Relaxed structures: Fm-3m TaC(100) on Fm-3m SrSe(100)

10 cells of TaC(100) on 5 of SrSe(100), with [021] along [01-3]; the film is strained by −0.8% and −0.8% in the plane and +0.4% along its normal. The learned potential PET-MAD placed the film on the substrate, for up to three pairs of terminations. DFT then relaxed up to 6 Å on each side of the interface, with the rest of the substrate held and the rest of the film rigid, and the same atoms of each slab alone.

The interface (60 C, 30 Se, 30 Sr and 60 Ta atoms), relaxed in r2SCAN+rVV10:
180
Lattice="4.4203 8.8405 0 -8.8405 4.4203 0 0 0 43.2" pbc="T T F"
Se 0.001 0.004 6.671
Se -4.42 4.425 6.671
Se 0.001 4.425 6.671
Se -4.42 8.845 6.671
Se 0.001 8.845 6.671
Sr -2.209 2.214 6.753
Sr -6.629 6.634 6.753
Sr -2.209 6.634 6.753
Sr 2.212 6.634 6.753
Sr -2.209 11.054 6.753
Se -2.21 2.214 9.815
Sr -8.835 4.425 9.79
Sr -4.415 4.425 9.79
Sr 0.005 4.425 9.79
Se -6.63 6.634 9.815
Se -2.21 6.634 9.815
Se 2.211 6.634 9.815
Sr -4.415 8.845 9.79
Sr 0.005 8.845 9.79
Se -2.21 11.054 9.815
Se 0 0 12.926
Sr -2.21 2.21 12.926
Se -4.42 4.42 12.926
Se 0 4.42 12.926
Sr -6.63 6.63 12.926
Sr -2.21 6.63 12.926
Sr 2.21 6.63 12.926
Se -4.42 8.841 12.926
Se 0 8.841 12.926
Sr -2.21 11.051 12.926
Sr 0 0 16.052
Se -2.21 2.21 16.052
Sr -4.42 4.42 16.052
Sr 0 4.42 16.052
Se -6.63 6.63 16.052
Se -2.21 6.63 16.052
Se 2.21 6.63 16.052
Sr -4.42 8.841 16.052
Sr 0 8.841 16.052
Se -2.21 11.051 16.052
Se -4.42 8.839 19.143
Sr -2.21 2.21 19.157
Se -8.814 4.42 19.176
Se -4.448 4.42 19.176
Se 0 4.447 19.175
Sr -2.233 6.63 19.177
Sr 2.233 6.629 19.177
Sr -6.63 6.653 19.177
Se 0 8.813 19.176
Sr -2.211 11.027 19.177
Se -2.209 2.211 22.187
Sr -8.803 4.401 22.269
Sr -4.46 4.439 22.269
Sr 0.02 4.458 22.27
Se 2.285 6.602 22.322
Se -6.606 6.704 22.323
Se -2.285 6.654 22.323
Sr -4.421 8.838 22.281
Sr -0.019 8.801 22.269
Se -2.237 10.975 22.322
C -4.43 8.828 25.107
C 1.282 4.836 25.207
C -4.858 5.7 25.208
C -1.303 8.4 25.21
C -4.002 11.955 25.209
C 0.844 1.738 25.282
C -5.284 2.656 25.286
C -1.762 5.261 25.284
Ta 3.049 6.228 25.333
Ta -3.068 7.008 25.334
Ta -6.25 7.467 25.331
C 1.74 7.974 25.284
Ta -2.61 10.189 25.336
C -2.221 2.197 25.397
Ta -0.922 0.469 25.529
Ta -0.493 3.496 25.528
Ta -3.52 3.925 25.529
Ta -6.64 4.407 25.473
Ta -0.011 6.618 25.473
Ta 0.471 9.739 25.531
C -6.641 4.408 27.543
C -0.01 6.617 27.543
C -3.106 7.071 27.489
C -6.187 7.503 27.488
Ta -4.431 8.828 27.484
C -2.674 10.152 27.49
C -5.755 10.584 27.489
C -0.445 3.531 27.577
C -3.554 3.973 27.578
Ta 1.363 4.83 27.564
Ta -1.772 5.324 27.613
Ta -4.855 5.782 27.565
Ta -7.933 6.17 27.612
Ta 1.751 7.91 27.613
Ta -1.384 8.404 27.566
C 3.533 9.262 27.578
C 0.424 9.704 27.579
Ta -0.927 11.486 27.614
Ta -4.007 11.874 27.566
Ta -2.22 2.197 27.679
Ta 3.091 6.18 29.735
Ta -3.111 7.056 29.735
Ta -6.202 7.508 29.735
Ta -2.659 10.147 29.735
C 0.874 1.757 29.823
Ta -0.458 3.527 29.777
Ta -3.55 3.96 29.778
Ta -6.641 4.407 29.751
C 1.316 4.852 29.801
C -1.78 5.292 29.823
C -4.875 5.734 29.802
Ta -0.01 6.617 29.751
C 1.76 7.943 29.823
C -1.336 8.383 29.802
C -4.431 8.828 29.777
Ta 3.53 9.275 29.777
Ta 0.437 9.708 29.778
C -0.894 11.478 29.824
C -3.986 11.922 29.802
C -2.22 2.197 29.859
Ta 0.874 1.755 32.016
Ta -2.22 2.197 32.016
C -0.452 3.523 32.016
C -3.547 3.965 32.016
C -6.641 4.407 32.016
Ta 1.316 4.849 32.016
Ta -1.778 5.291 32.016
Ta -4.873 5.733 32.016
C 3.084 6.175 32.016
C -0.01 6.617 32.016
C -3.105 7.059 32.016
C -6.199 7.501 32.016
Ta 1.758 7.943 32.016
Ta -1.336 8.385 32.016
Ta -4.431 8.827 32.016
C 3.526 9.269 32.016
C 0.432 9.711 32.016
C -2.662 10.153 32.016
Ta -0.894 11.479 32.016
Ta -3.989 11.922 32.016
Ta -0.452 3.523 34.192
Ta -3.546 3.966 34.192
Ta -6.64 4.407 34.192
Ta 3.084 6.176 34.192
Ta -0.01 6.618 34.192
Ta -3.104 7.06 34.192
Ta -6.198 7.502 34.192
Ta 3.527 9.27 34.192
Ta 0.432 9.712 34.192
Ta -2.662 10.154 34.192
C 0.875 1.756 34.27
C -2.219 2.198 34.27
C 1.317 4.85 34.27
C -1.777 5.292 34.27
C -4.871 5.734 34.27
C 1.759 7.944 34.27
C -1.335 8.386 34.27
C -4.429 8.828 34.27
C -0.893 11.48 34.27
C -3.987 11.922 34.27
Ta 0.879 1.759 36.332
Ta -2.216 2.201 36.332
Ta 1.321 4.854 36.332
Ta -1.773 5.295 36.332
Ta -4.868 5.738 36.332
Ta 1.763 7.948 36.332
Ta -1.332 8.39 36.332
Ta -4.426 8.832 36.332
Ta -0.89 11.484 36.332
Ta -3.984 11.926 36.332
C -0.448 3.526 36.563
C -3.542 3.969 36.563
C -6.636 4.41 36.563
C 3.089 6.179 36.563
C -0.005 6.621 36.563
C -3.1 7.063 36.563
C -6.194 7.505 36.563
C 3.531 9.273 36.563
C 0.437 9.715 36.563
C -2.658 10.157 36.563

The strained slab of Fm-3m TaC(100) alone (60 C and 60 Ta atoms), relaxed in r2SCAN+rVV10:
120
Lattice="4.4203 8.8405 0 -8.8405 4.4203 0 0 0 25.6" pbc="T T F"
C 0.872 1.751 7.141
C -2.223 2.193 7.141
C 1.313 4.845 7.141
C -1.781 5.287 7.141
C -4.875 5.729 7.141
C 1.756 7.939 7.141
C -1.338 8.381 7.141
C -4.433 8.823 7.141
C -0.897 11.475 7.141
C -3.991 11.917 7.141
Ta -0.454 3.519 7.352
Ta -3.549 3.961 7.352
Ta -6.643 4.403 7.352
Ta 3.082 6.171 7.352
Ta -0.012 6.613 7.352
Ta -3.107 7.055 7.352
Ta -6.201 7.497 7.352
Ta 3.524 9.265 7.352
Ta 0.43 9.707 7.352
Ta -2.665 10.149 7.352
C -0.454 3.519 9.426
C -3.549 3.961 9.426
C -6.643 4.403 9.426
C 3.082 6.171 9.426
C -0.012 6.613 9.426
C -3.106 7.055 9.426
C -6.201 7.497 9.426
C 3.524 9.265 9.426
C 0.43 9.707 9.426
C -2.664 10.149 9.426
Ta 0.871 1.751 9.504
Ta -2.223 2.193 9.504
Ta 1.314 4.845 9.504
Ta -1.78 5.286 9.504
Ta -4.875 5.729 9.504
Ta 1.756 7.94 9.504
Ta -1.339 8.382 9.504
Ta -4.433 8.823 9.504
Ta -0.896 11.475 9.504
Ta -3.991 11.917 9.504
C 0.872 1.75 11.716
C -2.223 2.192 11.716
Ta -0.455 3.518 11.652
Ta -3.549 3.961 11.652
Ta -6.643 4.402 11.652
C 1.314 4.845 11.716
C -1.781 5.287 11.716
C -4.875 5.729 11.716
Ta 3.081 6.171 11.652
Ta -0.012 6.613 11.652
Ta -3.107 7.055 11.652
Ta -6.2 7.497 11.652
C 1.756 7.939 11.716
C -1.339 8.381 11.716
C -4.433 8.823 11.716
Ta 3.524 9.265 11.652
Ta 0.429 9.706 11.652
Ta -2.664 10.149 11.652
C -0.896 11.475 11.716
C -3.991 11.917 11.716
Ta 0.872 1.751 13.914
Ta -2.223 2.192 13.914
C -0.455 3.519 13.914
C -3.549 3.961 13.914
C -6.643 4.403 13.914
Ta 1.314 4.845 13.914
Ta -1.781 5.287 13.914
Ta -4.875 5.729 13.914
C 3.082 6.171 13.914
C -0.012 6.613 13.914
C -3.107 7.055 13.914
C -6.201 7.497 13.914
Ta 1.756 7.939 13.914
Ta -1.339 8.381 13.914
Ta -4.433 8.823 13.914
C 3.524 9.265 13.914
C 0.43 9.707 13.914
C -2.665 10.149 13.914
Ta -0.897 11.475 13.914
Ta -3.991 11.917 13.914
Ta -0.454 3.519 16.09
Ta -3.548 3.961 16.09
Ta -6.642 4.403 16.09
Ta 3.082 6.171 16.09
Ta -0.012 6.613 16.09
Ta -3.106 7.055 16.09
Ta -6.2 7.497 16.09
Ta 3.524 9.265 16.09
Ta 0.43 9.707 16.09
Ta -2.664 10.149 16.09
C 0.873 1.751 16.167
C -2.221 2.193 16.167
C 1.315 4.845 16.167
C -1.779 5.287 16.167
C -4.873 5.729 16.167
C 1.757 7.94 16.167
C -1.337 8.382 16.167
C -4.431 8.824 16.167
C -0.895 11.476 16.167
C -3.989 11.918 16.167
Ta 0.876 1.755 18.23
Ta -2.218 2.197 18.23
Ta 1.319 4.849 18.23
Ta -1.776 5.291 18.23
Ta -4.87 5.733 18.23
Ta 1.76 7.943 18.23
Ta -1.334 8.385 18.23
Ta -4.428 8.827 18.23
Ta -0.892 11.48 18.23
Ta -3.986 11.921 18.23
C -0.45 3.522 18.46
C -3.544 3.964 18.46
C -6.638 4.406 18.46
C 3.087 6.174 18.46
C -0.008 6.616 18.46
C -3.102 7.058 18.46
C -6.196 7.5 18.46
C 3.528 9.268 18.46
C 0.434 9.71 18.46
C -2.66 10.152 18.46
